Relaxed structures: I-42d CuAlTe2(110) on Pm-3m Ca3BiN(110)

2 cells of CuAlTe2(110) on 3 of Ca3BiN(110), with [1-10] along [1-11]; the film is strained by −0.1% and −0.7% in the plane and +0.4% along its normal. The learned potential PET-MAD placed the film on the substrate, for up to three pairs of terminations. DFT then relaxed up to 6 Å on each side of the interface, with the rest of the substrate held and the rest of the film rigid, and the same atoms of each slab alone.

The interface (18 Al, 21 Bi, 63 Ca, 18 Cu, 21 N and 36 Te atoms), relaxed in r2SCAN+rVV10:
177
Lattice="4.8769 6.897 0 -9.7538 6.897 0 0 0 56" pbc="T T F"
Ca -7.319 5.337 6.662
Ca -2.442 5.337 6.662
Ca 2.435 5.337 6.662
Ca 0.001 3.282 7.98
N -2.442 3.603 8.02
N 2.434 3.603 8.02
Bi -4.879 6.813 8.014
Bi -0.002 6.813 8.014
Ca -4.876 10.179 7.98
Ca 0.001 10.179 7.98
N -2.442 10.5 8.02
Bi -4.879 13.71 8.014
Ca -7.314 8.52 9.544
Ca -2.437 8.52 9.544
Ca 2.44 8.52 9.544
Ca -2.437 5.089 9.852
Ca 2.439 5.089 9.852
Ca -2.437 11.986 9.852
Ca 0.001 0.014 11.435
Bi -0.003 3.398 11.45
Ca -4.876 6.911 11.435
Ca 0.001 6.911 11.435
Bi -4.88 10.295 11.45
Bi -0.003 10.295 11.45
N -7.317 6.902 11.452
N -2.44 6.902 11.452
N 2.436 6.902 11.452
Ca -2.438 1.724 13.143
Ca -7.315 5.173 13.143
Ca -2.438 5.173 13.143
Ca 2.438 5.173 13.143
Ca -7.315 8.621 13.143
Ca -2.439 8.621 13.143
Bi 0 0 14.867
Ca -4.877 3.449 14.867
N -2.439 3.449 14.867
Ca 0 3.449 14.867
N 2.438 3.448 14.867
Bi -4.877 6.897 14.867
Bi 0 6.897 14.867
Ca -4.877 10.345 14.867
N -2.439 10.345 14.867
Ca -2.438 1.724 16.591
Ca -7.315 5.173 16.591
Ca -2.438 5.173 16.591
Ca 2.438 5.173 16.591
Ca -7.315 8.621 16.591
Ca -2.439 8.621 16.591
Ca 0 0 18.315
Bi -4.877 3.449 18.315
Bi 0 3.449 18.315
N -7.315 6.897 18.315
Ca -4.877 6.897 18.315
N -2.439 6.897 18.315
Ca 0 6.897 18.315
N 2.438 6.897 18.315
Bi -4.877 10.345 18.315
Ca -2.438 1.724 20.04
Ca -7.315 5.173 20.04
Ca -2.438 5.173 20.04
Ca 2.438 5.173 20.04
Ca -7.315 8.621 20.04
Ca -2.439 8.621 20.04
Bi 0 0 21.764
Ca -4.877 3.449 21.764
N -2.439 3.449 21.764
Ca 0 3.449 21.764
N 2.438 3.448 21.764
Bi -4.877 6.897 21.764
Bi 0 6.897 21.764
Ca -4.877 10.345 21.764
N -2.439 10.345 21.764
Ca -2.438 1.724 23.488
Ca -7.315 5.173 23.488
Ca -2.438 5.173 23.488
Ca 2.438 5.173 23.488
Ca -7.315 8.621 23.488
Ca -2.439 8.621 23.488
Bi 0.016 3.421 25.165
N -7.284 6.881 25.2
Ca -4.895 6.917 25.175
N 2.403 6.901 25.158
Ca 0.019 6.951 25.154
Bi -4.876 10.263 25.183
Bi -0.008 10.335 25.225
Ca -4.877 13.77 25.188
N -2.428 6.893 25.275
Ca -2.356 4.975 26.692
Ca 2.431 5.069 26.79
Ca -2.513 11.994 26.894
Ca 2.507 8.49 27.048
Ca -7.374 8.509 27.076
Ca -2.467 8.522 27.163
Bi -4.905 13.585 28.445
N 2.348 3.545 28.526
N -2.369 3.584 28.47
Ca 0.046 10.225 28.641
N -2.42 10.387 28.562
Ca -4.967 10.227 28.666
Ca 0.012 3.099 28.774
Bi 0.147 6.899 28.819
Bi -5.054 6.902 29.017
Ca -2.43 5.239 29.958
Ca 2.495 5.201 30.038
Ca -2.464 11.701 30.319
Al 0.716 7.897 31.462
Al -5.759 7.896 31.589
Te -4.238 3.605 31.838
Te -8.444 7.475 31.864
Te -5.606 10.505 31.961
Te -1.687 7.171 32.215
Cu -3.872 12.082 32.913
Cu -2.217 4.713 32.982
Te 2.311 7.144 33.707
Cu 2.559 4.601 33.821
Te -0.016 3.785 33.941
Al -0.072 1.137 34.008
Te -5.045 7.124 34.113
Cu -4.661 4.61 34.167
Te -2.29 10.721 34.315
Al -2.653 8.103 34.382
Cu 1.296 7.938 36.009
Te -6.229 10.623 36.111
Te -3.597 3.623 36.222
Al -1.17 4.611 36.181
Te -8.648 7.257 36.245
Cu -6.213 8.053 36.215
Te -1.16 7.226 36.334
Al -3.774 11.544 36.288
Cu -0.042 1.144 38.34
Al -4.918 4.59 38.343
Al 2.397 4.59 38.343
Te -4.908 7.214 38.304
Te 2.408 7.214 38.304
Cu -2.481 8.041 38.34
Te -0.075 3.704 38.383
Te -2.514 10.601 38.383
Te -8.61 7.154 40.438
Te -1.295 7.154 40.438
Te -3.687 3.766 40.518
Cu -1.261 4.592 40.477
Al -6.137 8.039 40.479
Al 1.178 8.039 40.479
Te -6.126 10.663 40.518
Cu -3.699 11.489 40.477
Al -0.041 1.141 42.614
Te -0.031 3.765 42.575
Cu -4.919 4.592 42.611
Cu 2.396 4.592 42.611
Al -2.48 8.039 42.614
Te -2.469 10.663 42.575
Te -4.952 7.153 42.654
Te 2.363 7.153 42.654
Te -3.752 3.719 44.709
Al -1.272 4.553 44.742
Te -6.191 10.616 44.709
Al -3.711 11.45 44.742
Te -8.547 7.181 44.782
Te -1.231 7.181 44.782
Cu -6.117 8.048 44.786
Cu 1.198 8.048 44.786
Te -4.786 7.27 46.847
Te 2.529 7.27 46.847
Te -0.055 3.654 46.87
Al -4.943 4.662 46.878
Al 2.373 4.662 46.878
Te -2.493 10.551 46.87
Cu 0.306 1.057 47.092
Cu -2.133 7.954 47.092
Cu -1.674 4.893 48.346
Al -6.749 8.214 48.269
Al 0.566 8.214 48.269
Cu -4.112 11.79 48.346
Te -3.86 3.756 49.051
Te -6.298 10.653 49.051
Te -8.715 7.143 49.401
Te -1.4 7.143 49.401

The strained slab of I-42d CuAlTe2(110) alone (18 Al, 18 Cu and 36 Te atoms), relaxed in r2SCAN+rVV10:
72
Lattice="4.8769 6.897 0 -9.7538 6.897 0 0 0 32" pbc="T T F"
Te -3.691 3.881 7.09
Te -6.126 10.781 7.088
Te -8.625 7.306 7.409
Te -1.312 7.303 7.41
Cu -1.643 4.875 8.101
Cu -4.078 11.774 8.1
Al -6.49 8.571 8.225
Al 0.825 8.565 8.222
Cu -4.725 4.311 9.383
Cu 2.591 4.305 9.381
Al -0.094 1.132 9.592
Te 0.037 3.762 9.598
Te -4.947 7.018 9.633
Te 2.368 7.015 9.633
Al -2.532 8.03 9.592
Te -2.401 10.66 9.598
Te -3.687 3.692 11.681
Al -1.22 4.612 11.738
Cu -6.123 8.009 11.695
Cu 1.193 8.01 11.695
Te -6.125 10.588 11.681
Al -3.658 11.509 11.738
Te -8.568 7.234 11.771
Te -1.252 7.234 11.772
Te -4.897 7.211 13.826
Te 2.418 7.211 13.826
Cu -0.031 1.141 13.862
Te -0.064 3.701 13.905
Al -4.907 4.587 13.865
Al 2.408 4.587 13.865
Cu -2.47 8.038 13.862
Te -2.503 10.598 13.905
Te -3.676 3.763 16.04
Cu -1.25 4.589 16
Te -8.599 7.151 15.961
Te -1.284 7.151 15.961
Al -6.127 8.036 16.001
Al 1.189 8.036 16.001
Te -6.115 10.66 16.04
Cu -3.689 11.486 16
Al -0.03 1.139 18.137
Te -0.02 3.763 18.097
Cu -4.908 4.589 18.134
Cu 2.407 4.589 18.134
Al -2.469 8.036 18.137
Te -2.459 10.66 18.097
Te -4.941 7.15 18.177
Te 2.374 7.15 18.177
Te -3.742 3.716 20.231
Te -6.18 10.613 20.231
Al -1.261 4.55 20.264
Te -8.536 7.178 20.305
Te -1.22 7.178 20.305
Cu -6.106 8.045 20.308
Cu 1.209 8.045 20.308
Al -3.7 11.447 20.264
Te -0.044 3.651 22.392
Al -4.932 4.659 22.4
Al 2.384 4.659 22.4
Te -4.776 7.267 22.369
Te 2.54 7.267 22.369
Te -2.482 10.548 22.392
Cu 0.317 1.054 22.614
Cu -2.122 7.951 22.614
Al -6.738 8.211 23.791
Al 0.577 8.211 23.791
Cu -1.663 4.89 23.869
Cu -4.101 11.787 23.869
Te -3.849 3.753 24.574
Te -6.287 10.65 24.574
Te -8.704 7.14 24.924
Te -1.389 7.14 24.924
